Relaxed surfaces of Sc3CdC2 (P63/mmc)

Miller indices refer to the conventional cell with roughly a = 3.3 Å, c = 21.2 Å. A slab's termination, or an adsorbate's site, needn't be the most stable one. Unless it was free, the lattice is the bulk crystal's, which may come from another functional.

A (0001) slab (4 C, 2 Cd and 6 Sc atoms), relaxed in RPBE with the first 7 atoms held:
12
Lattice="3.385 0 0 -1.6925 2.9315 0 0 0 33.6737" pbc="T T F"
C 0 1.954 11.422
Sc 1.692 0.977 12.457
Cd 0 0 15.377
Sc 1.692 0.977 18.297
C 0 1.954 19.332
Sc 0 0 20.8
C 1.692 0.977 22.268
Sc 0 1.954 7.485
C 1.692 0.977 8.46
Sc 0 0 9.982
Sc 0 1.954 23.302
Cd 0 0 26.064

A (0001) slab with N added as an adsorbate (12 C, 6 Cd, 1 N and 18 Sc atoms), relaxed in RPBE with the first 27 atoms held:
37
Lattice="0 5.863 0 -5.0775 2.9315 0 0 0 33.6737" pbc="T T F"
Cd 0 0 6.36
Cd -1.692 2.931 6.36
Cd -3.385 5.863 6.36
Sc -3.385 1.954 9.122
Sc 0 1.954 9.122
Sc -1.692 4.886 9.122
C -1.692 0.977 10.155
C -3.385 3.909 10.155
C 0 3.909 10.155
Sc 0 0 11.623
Sc -1.692 2.931 11.623
Sc -3.385 5.863 11.623
C -3.385 1.954 13.091
C 0 1.954 13.091
C -1.692 4.886 13.091
Sc -1.692 0.977 14.127
Sc -3.385 3.909 14.127
Sc 0 3.909 14.127
Cd 0 0 17.047
Cd -1.692 2.931 17.047
Cd -3.385 5.863 17.047
Sc -1.692 0.977 19.967
Sc -3.385 3.909 19.967
Sc 0 3.909 19.967
C -3.385 1.954 21.002
C 0 1.954 21.002
C -1.692 4.886 21.002
Sc -1.688 2.935 22.448
Sc -3.39 5.866 22.448
Sc 0 5.857 22.448
C -1.692 0.977 23.933
C -3.385 3.908 23.933
C 0 3.909 23.914
Sc 0 1.925 24.944
Sc -3.359 1.969 24.944
Sc -1.718 4.901 24.945
N 0 3.909 25.5

A (0001) slab with H added as an adsorbate (12 C, 6 Cd, 1 H and 18 Sc atoms), relaxed in RPBE with the first 27 atoms held:
37
Lattice="0 5.863 0 -5.0775 2.9315 0 0 0 33.6737" pbc="T T F"
Cd 0 0 6.36
Cd -1.692 2.931 6.36
Cd -3.385 5.863 6.36
Sc -3.385 1.954 9.122
Sc 0 1.954 9.122
Sc -1.692 4.886 9.122
C -1.692 0.977 10.155
C -3.385 3.909 10.155
C 0 3.909 10.155
Sc 0 0 11.623
Sc -1.692 2.931 11.623
Sc -3.385 5.863 11.623
C -3.385 1.954 13.091
C 0 1.954 13.091
C -1.692 4.886 13.091
Sc -1.692 0.977 14.127
Sc -3.385 3.909 14.127
Sc 0 3.909 14.127
Cd 0 0 17.047
Cd -1.692 2.931 17.047
Cd -3.385 5.863 17.047
Sc -1.692 0.977 19.967
Sc -3.385 3.909 19.967
Sc 0 3.909 19.967
C -3.385 1.954 21.002
C 0 1.954 21.002
C -1.692 4.886 21.002
Sc 0 0 22.417
Sc -1.692 2.931 22.473
Sc -3.385 5.863 22.473
C -1.717 0.991 23.944
C -3.36 3.923 23.944
C 0 3.88 23.944
Sc 0 1.856 24.96
Sc -3.47 2.003 24.96
Sc -1.608 4.935 24.96
H 0 0 26.197

A (0001) slab with H added as an adsorbate (12 C, 6 Cd, 1 H and 18 Sc atoms), relaxed in RPBE with the first 27 atoms held:
37
Lattice="0 5.863 0 -5.0775 2.9315 0 0 0 33.6737" pbc="T T F"
Cd 0 0 6.36
Cd -1.692 2.931 6.36
Cd -3.385 5.863 6.36
Sc -3.385 1.954 9.122
Sc 0 1.954 9.122
Sc -1.692 4.886 9.122
C -1.692 0.977 10.155
C -3.385 3.909 10.155
C 0 3.909 10.155
Sc 0 0 11.623
Sc -1.692 2.931 11.623
Sc -3.385 5.863 11.623
C -3.385 1.954 13.091
C 0 1.954 13.091
C -1.692 4.886 13.091
Sc -1.692 0.977 14.127
Sc -3.385 3.909 14.127
Sc 0 3.909 14.127
Cd 0 0 17.047
Cd -1.692 2.931 17.047
Cd -3.385 5.863 17.047
Sc -1.692 0.977 19.967
Sc -3.385 3.909 19.967
Sc 0 3.909 19.967
C -3.385 1.954 21.002
C 0 1.954 21.002
C -1.692 4.886 21.002
Sc -5.071 2.935 22.436
Sc -1.699 2.935 22.436
Sc -3.385 5.856 22.436
C -3.385 3.909 23.744
C -1.692 0.977 24.086
C 0 3.909 24.086
Sc -3.385 2.075 24.95
Sc -4.973 4.826 24.95
Sc -1.797 4.826 24.95
H -3.385 3.909 26.365

A (0001) slab with OH added as an adsorbate (12 C, 6 Cd, 1 H, 1 O and 18 Sc atoms), relaxed in RPBE with the first 27 atoms held:
38
Lattice="0 5.863 0 -5.0775 2.9315 0 0 0 33.6737" pbc="T T F"
Cd 0 0 6.36
Cd -1.692 2.931 6.36
Cd -3.385 5.863 6.36
Sc -3.385 1.954 9.122
Sc 0 1.954 9.122
Sc -1.692 4.886 9.122
C -1.692 0.977 10.155
C -3.385 3.909 10.155
C 0 3.909 10.155
Sc 0 0 11.623
Sc -1.692 2.931 11.623
Sc -3.385 5.863 11.623
C -3.385 1.954 13.091
C 0 1.954 13.091
C -1.692 4.886 13.091
Sc -1.692 0.977 14.127
Sc -3.385 3.909 14.127
Sc 0 3.909 14.127
Cd 0 0 17.047
Cd -1.692 2.931 17.047
Cd -3.385 5.863 17.047
Sc -1.692 0.977 19.967
Sc -3.385 3.909 19.967
Sc 0 3.909 19.967
C -3.385 1.954 21.002
C 0 1.954 21.002
C -1.692 4.886 21.002
Sc 0 0 22.416
Sc -1.693 2.932 22.479
Sc -3.385 5.863 22.479
C -1.71 0.987 23.941
C -3.368 3.918 23.941
C 0 3.889 23.941
Sc 0 1.847 24.978
Sc -3.478 2.008 24.978
Sc -1.599 4.94 24.978
O 0 0 26.366
H 0 0 27.334

A (0001) slab with OH added as an adsorbate (12 C, 6 Cd, 1 H, 1 O and 18 Sc atoms), relaxed in RPBE with the first 27 atoms held:
38
Lattice="0 5.863 0 -5.0775 2.9315 0 0 0 33.6737" pbc="T T F"
Cd 0 0 6.36
Cd -1.692 2.931 6.36
Cd -3.385 5.863 6.36
Sc -3.385 1.954 9.122
Sc 0 1.954 9.122
Sc -1.692 4.886 9.122
C -1.692 0.977 10.155
C -3.385 3.909 10.155
C 0 3.909 10.155
Sc 0 0 11.623
Sc -1.692 2.931 11.623
Sc -3.385 5.863 11.623
C -3.385 1.954 13.091
C 0 1.954 13.091
C -1.692 4.886 13.091
Sc -1.692 0.977 14.127
Sc -3.385 3.909 14.127
Sc 0 3.909 14.127
Cd 0 0 17.047
Cd -1.692 2.931 17.047
Cd -3.385 5.863 17.047
Sc -1.692 0.977 19.967
Sc -3.385 3.909 19.967
Sc 0 3.909 19.967
C -3.385 1.954 21.002
C 0 1.954 21.002
C -1.692 4.886 21.002
Sc -1.687 2.935 22.445
Sc -3.39 5.866 22.445
Sc 0 5.857 22.445
C 0 3.909 23.721
C -1.693 0.977 24.079
C -3.385 3.908 24.079
Sc 0 2.076 24.967
Sc -1.587 4.825 24.967
Sc -3.49 7.756 24.967
O 0 3.908 26.458
H -0.001 3.908 27.429
